Relaxed structures from a DFT study of a Si dangling bond (backed by two C and one N) near the interface of nitrided SiO2 on 4H-SiC(11-20)

They can include metastable forms and reference structures, such as a clean host or a free molecule. Learned potentials proposed many of the starting structures, and made any amorphous part.

A reaction's end (C68H6N12O61Si107), relaxed in r2SCAN:
254
Lattice="10.6618 0 0 0 10.0772 0 0.2082 1.0451 27.3764" pbc="T T T"
Si 2.631 0.194 0.607
C 2.717 2.157 0.564
Si 8.008 0.405 0.735
Si 0.944 2.896 0.658
Si 9.958 5.399 0.686
Si 6.208 7.832 0.704
C 6.295 9.702 0.709
Si 6.264 2.863 0.779
Si 4.593 5.306 0.785
Si 0.945 7.855 0.78
N 7.845 2.154 0.91
N 6.214 4.618 0.897
N 0.886 4.656 0.862
N 4.633 7.056 0.908
N 10.02 7.149 0.905
N 1.008 9.616 0.858
C 0.046 2.14 2.139
C 8.937 4.678 2.122
C 3.616 9.676 2.135
Si 0.075 0.251 2.174
Si 5.372 0.277 2.204
C 5.346 2.16 2.245
Si 3.584 2.762 2.206
Si 8.913 2.786 2.168
C 3.588 4.658 2.226
Si 1.826 5.29 2.211
Si 7.169 5.297 2.197
C 1.882 7.168 2.229
C 7.21 7.184 2.15
Si 3.652 7.77 2.211
Si 8.985 7.812 2.183
C 8.962 9.712 2.164
Si 2.719 0.232 3.716
Si 8.071 0.261 3.738
C 2.695 2.132 3.731
C 8.066 2.163 3.749
Si 0.92 2.764 3.729
Si 9.824 5.294 3.728
Si 6.302 7.811 3.733
C 0.938 9.699 3.745
C 6.287 9.704 3.731
Si 6.273 2.779 3.763
C 0.938 4.657 3.753
C 6.289 4.673 3.76
Si 4.499 5.288 3.767
C 4.521 7.189 3.769
C 9.833 7.195 3.753
Si 0.96 7.807 3.76
Si 0.061 0.25 5.287
Si 5.395 0.25 5.275
C 0.051 2.144 5.28
C 5.383 2.146 5.29
Si 3.602 2.763 5.278
Si 8.939 2.772 5.29
C 3.607 4.653 5.294
C 8.941 4.662 5.275
Si 1.828 5.284 5.289
Si 7.167 5.294 5.292
C 1.844 7.182 5.294
C 7.177 7.189 5.278
Si 3.622 7.809 5.294
Si 8.952 7.811 5.288
C 3.615 9.698 5.269
C 8.946 9.7 5.282
C 2.718 2.143 6.824
C 8.049 2.147 6.83
Si 0.941 2.767 6.821
Si 6.272 2.771 6.826
C 0.943 4.655 6.827
C 6.276 4.66 6.829
Si 4.498 5.287 6.829
Si 9.832 5.29 6.819
C 4.506 7.183 6.832
C 9.838 7.184 6.825
Si 0.952 7.807 6.826
Si 6.282 7.809 6.816
C 0.948 9.696 6.831
C 6.278 9.697 6.816
Si 2.723 10.327 6.818
Si 8.056 10.33 6.822
C 5.382 2.146 8.358
C 10.715 2.141 8.363
Si 3.606 2.767 8.368
Si 8.938 2.766 8.37
C 3.608 4.656 8.365
C 8.94 4.655 8.36
Si 1.831 5.286 8.363
Si 7.166 5.29 8.362
C 1.841 7.181 8.358
C 7.172 7.184 8.35
Si 3.616 7.807 8.368
Si 8.948 7.806 8.359
C 3.611 9.697 8.363
C 8.945 9.695 8.362
Si 5.389 10.329 8.352
Si 10.722 10.325 8.374
C 2.713 2.142 9.916
C 8.045 2.142 9.912
Si 0.934 2.76 9.906
Si 6.268 2.77 9.894
C 0.94 4.649 9.9
C 6.275 4.659 9.9
Si 4.5 5.288 9.9
Si 9.825 5.281 9.901
C 4.512 7.185 9.907
C 9.841 7.177 9.892
Si 0.957 7.801 9.895
Si 6.288 7.808 9.887
C 0.949 9.691 9.926
C 6.28 9.696 9.884
Si 2.725 10.323 9.912
Si 8.058 10.325 9.902
C 10.706 2.134 11.445
C 5.383 2.153 11.426
C 8.925 4.646 11.446
C 3.62 4.662 11.438
Si 1.834 5.273 11.431
Si 7.152 5.291 11.439
C 1.851 7.18 11.418
C 7.179 7.188 11.418
Si 8.967 7.805 11.427
C 8.942 9.697 11.445
Si 5.4 10.329 11.416
Si 3.594 2.77 11.458
Si 8.922 2.751 11.464
Si 3.632 7.805 11.451
C 3.613 9.701 11.459
Si 10.719 10.314 11.479
C 2.668 2.148 13.041
C 8.021 2.129 13.043
Si 0.892 2.725 13.014
Si 6.252 2.774 12.983
C 0.932 4.629 12.979
C 6.266 4.664 13.018
Si 4.482 5.293 12.999
Si 9.845 5.287 12.957
C 4.554 7.176 13.017
C 9.889 7.175 12.96
Si 0.997 7.792 12.975
Si 6.32 7.801 12.977
C 6.295 9.697 12.956
Si 2.707 10.34 13.008
Si 8.072 10.302 13.013
C 0.952 9.68 13.081
N 2.014 7.108 14.242
N 10.577 2.006 14.331
N 5.227 2.144 14.262
N 3.493 4.628 14.315
N 7.323 7.141 14.278
Si 1.882 5.373 14.413
Si 8.937 7.819 14.44
N 9.011 9.582 14.353
Si 5.348 10.457 14.376
Si 8.992 2.767 14.539
Si 3.644 2.875 14.471
C 8.997 4.67 14.541
Si 7.24 5.381 14.466
Si 3.59 7.823 14.481
C 3.651 9.689 14.485
Si 10.601 10.329 14.569
H 3.141 10.044 15.391
O 6.342 10.105 15.591
O 0.916 5.155 15.731
H 8.411 2.275 15.808
O 6.462 4.927 15.81
O 9.642 7.11 15.751
Si 9.975 5.498 15.91
O 4.182 7.314 15.907
O 3.141 2.518 15.998
O 0.444 9.885 16.085
O 4.151 4.676 17.129
Si 5.735 5.041 17.231
Si 6.382 10.002 17.172
Si 3.327 3.316 17.415
O 9.517 5.035 17.393
Si 4.629 7.582 17.433
O 5.121 9.109 17.635
O 7.759 9.317 17.602
Si 0.526 9.954 17.72
O 6.401 1.399 17.783
O 5.835 6.556 17.773
O 0.389 1.428 18.121
O 1.889 3.572 18.078
O 6.4 3.986 18.252
O 1.942 9.409 18.286
O 4.209 2.497 18.512
O 3.412 7.308 18.46
O 10.069 9.132 18.574
Si 5.818 2.554 18.719
Si 0.932 2.652 19.005
Si 9.845 5.001 18.972
Si 8.517 9.269 19.02
O 0.407 6.026 19.292
O 10.301 3.52 19.433
Si 2.73 8.47 19.351
O 7.883 8.012 19.813
O 8.59 5.473 19.889
O 8.264 10.581 19.95
O 3.927 9.265 20.082
O 6.292 2.314 20.229
O 1.8 2.151 20.27
O 1.776 7.855 20.511
Si 0.639 6.74 20.729
Si 8.413 6.835 20.77
Si 7.192 1.185 20.965
O 9.887 7.354 21.242
O 6.142 10.112 21.44
Si 4.557 9.758 21.48
Si 2.366 1.829 21.731
O 3.763 1.041 21.811
O 1.004 5.63 21.865
O 7.444 6.585 22.029
O 8.014 1.938 22.142
O 1.208 0.957 22.471
O 2.682 3.176 22.59
O 9.605 4.113 22.595
O 4.298 8.596 22.573
Si 8.279 3.258 23.049
O 6.951 4.196 22.982
Si 10.793 5.099 23.125
Si 6.827 5.784 23.311
H 2.464 6.827 23.478
O 5.304 6.315 23.59
Si 4.962 7.899 23.869
O 10.2 6.318 23.977
O 6.432 8.526 24.035
Si 1.083 10.815 24.07
Si 2.353 3.364 24.16
O 1.104 4.392 24.212
H 2.569 6.551 24.157
O 1.94 9.537 24.524
O 10.2 10.76 24.468
O 8.608 2.796 24.574
O 7.706 5.98 24.667
O 1.808 1.991 24.794
O 8.916 8.262 25.011
O 7.603 10.531 24.955
O 3.58 3.838 25.077
Si 9.112 6.664 25.105
Si 8.929 1.342 25.202
O 4.096 8.286 25.195
Si 7.465 8.949 25.176
Si 2.885 9.187 25.793
H 0.394 4.035 25.91
Si 4.034 4.027 26.62
O 9.551 6.16 26.575
O 6.943 8.434 26.613
O 3.401 10.518 26.627
O 0.25 3.565 26.742
O 9.143 1.262 26.791
O 5.584 3.498 26.824
O 1.918 8.378 26.812
O 4.108 5.653 26.85
H 5.969 11.095 27.192

A reaction's end (C68H6N12O61Si107), relaxed in r2SCAN:
254
Lattice="10.6618 0 0 0 10.0772 0 0.2082 1.0451 27.3764" pbc="T T T"
Si 2.661 0.171 0.62
C 2.805 2.125 0.631
Si 8.002 0.375 0.742
Si 1.036 2.866 0.652
Si 9.962 5.421 0.666
Si 6.213 7.808 0.711
C 6.292 9.675 0.723
Si 6.258 2.834 0.819
N 0.883 4.639 0.829
Si 4.601 5.279 0.791
Si 0.953 7.856 0.802
N 6.224 4.592 0.909
N 4.641 7.029 0.911
N 1.025 9.616 0.865
N 7.819 2.109 0.962
N 10.042 7.161 0.955
C 0.06 2.129 2.117
C 8.947 4.667 2.105
C 3.631 9.648 2.146
Si 0.086 0.243 2.176
Si 5.383 0.255 2.223
Si 3.615 2.74 2.24
Si 8.927 2.773 2.166
C 3.595 4.639 2.232
Si 1.827 5.27 2.196
Si 7.18 5.281 2.203
C 1.896 7.151 2.235
C 7.219 7.169 2.157
Si 3.665 7.745 2.22
Si 8.993 7.806 2.206
C 8.972 9.701 2.168
C 5.362 2.138 2.285
Si 2.728 0.215 3.723
Si 8.083 0.253 3.744
C 2.703 2.115 3.747
Si 0.929 2.752 3.723
C 0.945 4.644 3.745
Si 9.832 5.282 3.724
Si 6.313 7.796 3.742
C 0.946 9.686 3.749
C 6.301 9.688 3.744
C 8.089 2.155 3.76
Si 6.296 2.765 3.782
C 6.3 4.66 3.767
Si 4.508 5.273 3.772
C 4.534 7.172 3.778
C 9.841 7.182 3.77
Si 0.969 7.792 3.766
Si 0.07 0.239 5.291
Si 5.406 0.238 5.283
C 0.063 2.134 5.28
C 5.395 2.134 5.302
Si 3.611 2.749 5.288
Si 8.954 2.763 5.297
C 3.615 4.64 5.298
C 8.952 4.651 5.277
Si 1.837 5.272 5.287
Si 7.177 5.283 5.298
C 1.853 7.17 5.298
C 7.188 7.177 5.287
Si 3.632 7.796 5.299
Si 8.961 7.8 5.3
C 3.625 9.684 5.275
C 8.956 9.689 5.288
C 2.727 2.133 6.831
C 8.059 2.138 6.836
Si 0.951 2.757 6.822
Si 6.281 2.762 6.834
C 0.952 4.646 6.827
C 6.285 4.651 6.834
Si 4.506 5.277 6.833
Si 9.841 5.281 6.821
C 4.514 7.173 6.838
C 9.847 7.175 6.834
Si 0.961 7.797 6.83
Si 6.29 7.8 6.822
C 0.957 9.686 6.835
C 6.287 9.687 6.823
Si 2.732 10.316 6.823
Si 8.065 10.321 6.826
C 5.389 2.138 8.365
C 10.723 2.134 8.363
Si 3.613 2.76 8.373
Si 8.946 2.759 8.374
C 3.615 4.649 8.369
C 8.948 4.648 8.363
Si 1.839 5.278 8.364
Si 7.174 5.283 8.367
C 1.849 7.173 8.363
C 7.18 7.176 8.356
Si 3.624 7.8 8.372
Si 8.956 7.799 8.365
C 3.619 9.689 8.367
C 8.953 9.688 8.367
Si 0.067 10.318 8.377
Si 5.397 10.321 8.356
C 2.719 2.136 9.918
C 8.051 2.137 9.916
Si 0.94 2.755 9.907
Si 6.274 2.765 9.898
C 0.946 4.644 9.901
C 6.281 4.653 9.903
Si 4.507 5.283 9.902
Si 9.832 5.276 9.904
C 4.518 7.179 9.912
C 9.848 7.172 9.898
Si 0.964 7.796 9.898
Si 6.295 7.802 9.891
C 0.955 9.685 9.928
C 6.287 9.69 9.886
Si 2.731 10.317 9.914
Si 8.064 10.32 9.905
C 5.388 2.15 11.429
C 10.71 2.131 11.445
C 3.626 4.659 11.439
Si 1.84 5.269 11.433
Si 7.158 5.288 11.442
C 1.856 7.176 11.422
C 7.185 7.184 11.422
Si 8.972 7.801 11.432
C 8.947 9.693 11.447
Si 5.405 10.325 11.415
Si 8.926 2.748 11.467
Si 3.599 2.767 11.459
C 8.931 4.642 11.451
Si 3.637 7.801 11.454
C 3.618 9.698 11.46
Si 10.724 10.31 11.479
C 2.67 2.147 13.037
C 8.023 2.128 13.046
Si 0.895 2.724 13.012
Si 6.255 2.773 12.986
C 0.936 4.628 12.98
C 6.271 4.663 13.02
Si 4.487 5.293 13
Si 9.849 5.285 12.962
C 4.559 7.175 13.022
C 9.894 7.173 12.964
Si 1.001 7.791 12.978
Si 6.324 7.8 12.979
C 6.297 9.695 12.952
Si 2.709 10.339 13.007
Si 8.074 10.301 13.014
C 0.955 9.679 13.081
N 2.017 7.109 14.246
N 10.579 2.009 14.327
N 5.225 2.145 14.263
N 3.495 4.63 14.314
N 7.327 7.141 14.281
Si 1.885 5.373 14.415
Si 8.941 7.82 14.443
N 9.014 9.582 14.352
Si 5.347 10.457 14.367
Si 8.995 2.768 14.541
Si 3.641 2.877 14.465
C 9 4.671 14.549
Si 7.244 5.382 14.468
Si 3.593 7.824 14.484
C 3.651 9.69 14.484
Si 10.602 10.334 14.564
H 3.144 10.047 15.39
O 6.348 10.102 15.573
O 0.92 5.156 15.734
H 8.418 2.273 15.811
O 6.457 4.928 15.807
O 9.647 7.113 15.755
Si 9.979 5.501 15.92
O 4.182 7.325 15.915
O 3.118 2.529 15.986
O 0.441 9.907 16.083
O 4.143 4.684 17.123
Si 5.728 5.045 17.225
Si 6.4 10.011 17.152
Si 3.314 3.325 17.401
O 9.529 5.05 17.41
Si 4.643 7.595 17.438
O 5.149 9.116 17.636
O 7.787 9.334 17.561
Si 0.532 9.977 17.714
O 6.415 1.411 17.753
O 5.84 6.557 17.771
O 0.396 1.445 18.14
O 1.888 3.588 18.086
O 6.389 3.99 18.247
O 1.955 9.428 18.25
O 4.199 2.483 18.475
O 3.435 7.337 18.479
O 10.083 9.148 18.571
Si 5.804 2.551 18.69
Si 0.942 2.668 19.025
Si 9.861 5.02 18.99
Si 8.524 9.277 18.989
O 0.42 6.049 19.305
Si 2.74 8.516 19.337
O 10.314 3.54 19.455
O 7.885 8.014 19.765
O 8.608 5.486 19.918
O 8.235 10.58 19.919
O 3.918 9.353 20.053
O 6.246 2.3 20.204
O 1.814 2.177 20.291
O 1.778 7.914 20.495
Si 0.651 6.793 20.729
Si 8.421 6.873 20.759
Si 7.173 1.194 20.934
O 9.891 7.407 21.224
Si 4.535 9.789 21.476
O 6.127 10.136 21.461
Si 2.34 1.847 21.769
O 3.736 1.054 21.866
O 1.026 5.706 21.883
O 8.035 1.994 22.047
O 7.444 6.676 22.023
O 1.161 0.979 22.477
O 4.245 8.576 22.508
O 2.627 3.182 22.651
O 9.641 4.141 22.654
O 6.961 4.264 22.882
Si 8.265 3.298 22.979
Si 10.817 5.175 23.143
Si 6.82 5.833 23.272
O 5.279 6.319 23.55
Si 4.87 7.887 23.826
O 10.189 6.41 23.95
O 6.297 8.571 24.054
Si 0.966 10.86 24.072
Si 2.287 3.396 24.22
O 1.142 4.534 24.253
O 10.064 10.8 24.397
O 8.422 2.776 24.501
O 7.706 6.014 24.637
O 1.817 9.591 24.558
O 1.621 2.058 24.826
O 8.814 8.37 24.857
Si 9.084 6.798 25.044
O 7.452 10.578 24.988
O 3.561 3.752 25.129
O 3.929 8.216 25.11
Si 8.807 1.359 25.176
Si 7.358 8.991 25.161
H 10.196 4.234 25.727
Si 2.803 9.184 25.775
H 8.72 4.166 26.151
O 9.612 3.941 26.435
O 9.527 6.45 26.545
O 6.94 8.417 26.61
O 3.383 10.494 26.612
H 0.868 3.436 26.716
Si 4.058 3.986 26.65
O 9.092 1.248 26.759
O 5.617 3.471 26.839
O 1.881 8.366 26.819
O 4.13 5.618 26.855
H 5.966 11.073 27.208

A reaction's end (C68H6N12O61Si107), relaxed in r2SCAN:
254
Lattice="10.6618 0 0 0 10.0772 0 0.2082 1.0451 27.3764" pbc="T T T"
Si 2.635 0.195 0.612
C 2.719 2.154 0.582
Si 8.017 0.413 0.73
Si 0.95 2.895 0.678
Si 9.958 5.393 0.678
Si 6.208 7.819 0.711
C 6.31 9.695 0.697
Si 6.265 2.864 0.786
Si 4.591 5.299 0.785
Si 0.946 7.855 0.784
N 7.852 2.159 0.919
N 6.215 4.616 0.903
N 0.886 4.65 0.864
N 4.631 7.051 0.914
N 10.022 7.147 0.906
N 1.006 9.622 0.863
C 8.941 4.678 2.126
C 3.623 9.672 2.135
Si 0.082 0.25 2.191
Si 5.382 0.273 2.203
C 0.048 2.138 2.162
Si 3.587 2.759 2.215
Si 8.916 2.789 2.185
C 3.589 4.655 2.23
Si 1.826 5.286 2.213
Si 7.17 5.294 2.201
C 1.882 7.167 2.232
C 7.212 7.181 2.157
Si 3.653 7.766 2.216
Si 8.988 7.807 2.184
C 8.968 9.712 2.157
C 5.351 2.156 2.251
Si 2.726 0.23 3.721
Si 8.073 0.259 3.739
C 2.699 2.129 3.739
Si 0.923 2.763 3.742
Si 9.827 5.293 3.731
Si 6.304 7.808 3.738
C 6.291 9.701 3.732
C 8.067 2.161 3.758
Si 6.275 2.777 3.769
C 0.94 4.656 3.758
C 6.29 4.671 3.765
Si 4.5 5.286 3.77
C 4.523 7.187 3.774
C 9.835 7.194 3.756
Si 0.963 7.803 3.765
C 0.945 9.695 3.753
Si 0.065 0.249 5.294
Si 5.399 0.249 5.278
C 0.053 2.143 5.29
C 5.386 2.144 5.295
Si 3.604 2.761 5.285
Si 8.942 2.771 5.297
C 3.609 4.651 5.298
C 8.943 4.661 5.279
Si 1.831 5.283 5.295
Si 7.169 5.293 5.296
C 1.847 7.18 5.298
C 7.18 7.187 5.282
Si 3.625 7.806 5.298
Si 8.954 7.809 5.292
C 3.619 9.695 5.273
C 8.949 9.698 5.282
C 2.72 2.142 6.829
C 8.051 2.146 6.835
Si 0.944 2.766 6.829
Si 6.274 2.77 6.831
C 0.945 4.654 6.832
C 6.278 4.659 6.833
Si 4.5 5.285 6.834
Si 9.834 5.289 6.823
C 4.508 7.182 6.836
C 9.84 7.183 6.828
Si 0.954 7.805 6.83
Si 6.284 7.808 6.82
C 0.951 9.694 6.836
C 6.281 9.696 6.818
Si 2.726 10.325 6.823
Si 8.058 10.329 6.824
C 5.383 2.145 8.362
C 10.716 2.141 8.368
Si 3.607 2.767 8.372
Si 8.94 2.766 8.375
C 3.61 4.655 8.369
C 8.942 4.654 8.363
Si 1.833 5.285 8.368
Si 7.167 5.289 8.366
C 1.843 7.18 8.362
C 7.174 7.183 8.353
Si 3.618 7.806 8.371
Si 8.95 7.805 8.362
C 3.613 9.696 8.366
C 8.947 9.694 8.364
Si 5.391 10.328 8.355
Si 10.724 10.324 8.379
C 2.714 2.141 9.919
C 8.046 2.142 9.916
Si 0.935 2.76 9.911
Si 6.269 2.77 9.897
C 0.941 4.649 9.903
C 6.276 4.658 9.903
Si 4.501 5.288 9.903
Si 9.826 5.281 9.904
C 4.513 7.185 9.909
C 9.842 7.177 9.895
Si 0.959 7.801 9.898
Si 6.29 7.807 9.89
C 0.95 9.691 9.929
C 6.281 9.695 9.885
Si 2.726 10.323 9.915
Si 8.059 10.325 9.905
C 10.706 2.134 11.448
C 5.384 2.153 11.428
C 8.926 4.646 11.448
C 3.621 4.662 11.44
Si 1.835 5.273 11.435
Si 7.153 5.291 11.442
C 1.852 7.18 11.421
C 7.181 7.188 11.42
Si 8.968 7.805 11.43
C 8.943 9.697 11.447
Si 5.401 10.329 11.417
Si 3.595 2.77 11.461
Si 8.922 2.752 11.468
Si 3.633 7.805 11.453
C 3.614 9.701 11.461
Si 10.72 10.314 11.482
C 2.668 2.149 13.043
C 8.021 2.13 13.045
Si 0.892 2.726 13.017
Si 6.252 2.775 12.986
C 0.932 4.63 12.981
C 6.266 4.665 13.02
Si 4.482 5.294 13.002
Si 9.845 5.288 12.96
C 4.555 7.176 13.017
C 9.89 7.175 12.962
Si 0.997 7.793 12.978
Si 6.321 7.802 12.979
C 6.295 9.697 12.956
Si 2.707 10.341 13.01
Si 8.072 10.303 13.016
C 0.952 9.681 13.084
N 2.015 7.109 14.245
N 10.576 2.008 14.332
N 5.225 2.146 14.263
N 3.492 4.629 14.317
N 7.323 7.142 14.279
Si 1.881 5.374 14.417
Si 8.937 7.821 14.442
N 9.011 9.583 14.354
Si 5.348 10.458 14.375
Si 8.991 2.769 14.542
Si 3.643 2.876 14.473
C 8.996 4.671 14.542
Si 7.24 5.382 14.468
Si 3.592 7.824 14.48
C 3.651 9.689 14.487
Si 10.601 10.332 14.572
H 3.142 10.044 15.393
O 6.346 10.109 15.585
O 0.913 5.157 15.734
H 8.41 2.277 15.81
O 6.461 4.928 15.811
O 9.642 7.111 15.753
Si 9.972 5.498 15.913
O 4.193 7.311 15.899
O 3.136 2.519 15.997
O 0.443 9.895 16.088
O 4.149 4.674 17.128
Si 5.733 5.039 17.232
Si 6.387 10.003 17.166
Si 3.323 3.316 17.415
O 9.502 5.031 17.39
Si 4.631 7.582 17.428
O 5.128 9.106 17.627
O 7.769 9.325 17.586
Si 0.527 9.966 17.723
O 6.399 1.399 17.778
O 5.832 6.553 17.776
O 0.381 1.438 18.132
O 1.888 3.576 18.081
O 6.398 3.984 18.252
O 1.948 9.43 18.282
O 3.402 7.313 18.441
O 4.205 2.493 18.509
O 10.073 9.134 18.573
Si 5.814 2.552 18.716
Si 0.93 2.662 19.015
Si 9.839 5.014 18.969
Si 8.518 9.27 19.01
O 0.389 6.06 19.261
Si 2.732 8.477 19.338
O 10.304 3.539 19.438
O 7.866 8.016 19.792
O 8.588 5.481 19.895
O 8.262 10.582 19.938
O 3.945 9.251 20.067
O 6.286 2.31 20.225
O 1.796 2.163 20.279
O 1.771 7.872 20.496
Si 0.623 6.765 20.704
Si 8.406 6.852 20.764
Si 7.191 1.183 20.955
O 9.876 7.394 21.216
O 6.146 10.11 21.438
Si 4.56 9.751 21.468
Si 2.361 1.82 21.739
O 3.754 1.024 21.794
O 0.972 5.643 21.822
O 7.441 6.608 22.028
O 8.019 1.939 22.127
O 1.195 0.942 22.463
O 2.689 3.138 22.623
O 9.627 4.098 22.613
O 4.299 8.591 22.562
Si 8.283 3.264 23.029
O 6.96 4.208 22.95
Si 10.808 5.117 23.117
Si 6.826 5.79 23.301
H 2.404 7.045 23.434
O 5.299 6.313 23.586
O 10.179 6.338 23.946
Si 4.95 7.895 23.863
H 2.513 6.597 24.014
O 6.42 8.525 24.041
Si 1.043 10.819 24.06
Si 2.317 3.373 24.183
O 1.175 4.488 24.17
O 10.149 10.725 24.435
O 1.92 9.561 24.533
O 8.56 2.775 24.556
O 7.698 5.975 24.664
O 1.695 2.019 24.803
O 8.903 8.255 25.019
O 7.565 10.508 25.04
O 3.575 3.777 25.099
Si 9.111 6.652 25.098
Si 8.891 1.325 25.172
O 4.081 8.294 25.186
Si 7.446 8.915 25.196
Si 2.875 9.198 25.789
Si 4.031 4.013 26.628
O 9.534 6.168 26.579
O 6.928 8.388 26.627
O 3.395 10.528 26.624
H 10.44 2.807 26.738
O 0.285 3.63 26.725
O 9.188 1.369 26.767
O 5.586 3.49 26.836
O 1.917 8.386 26.815
O 4.111 5.642 26.852
H 5.976 11.088 27.186
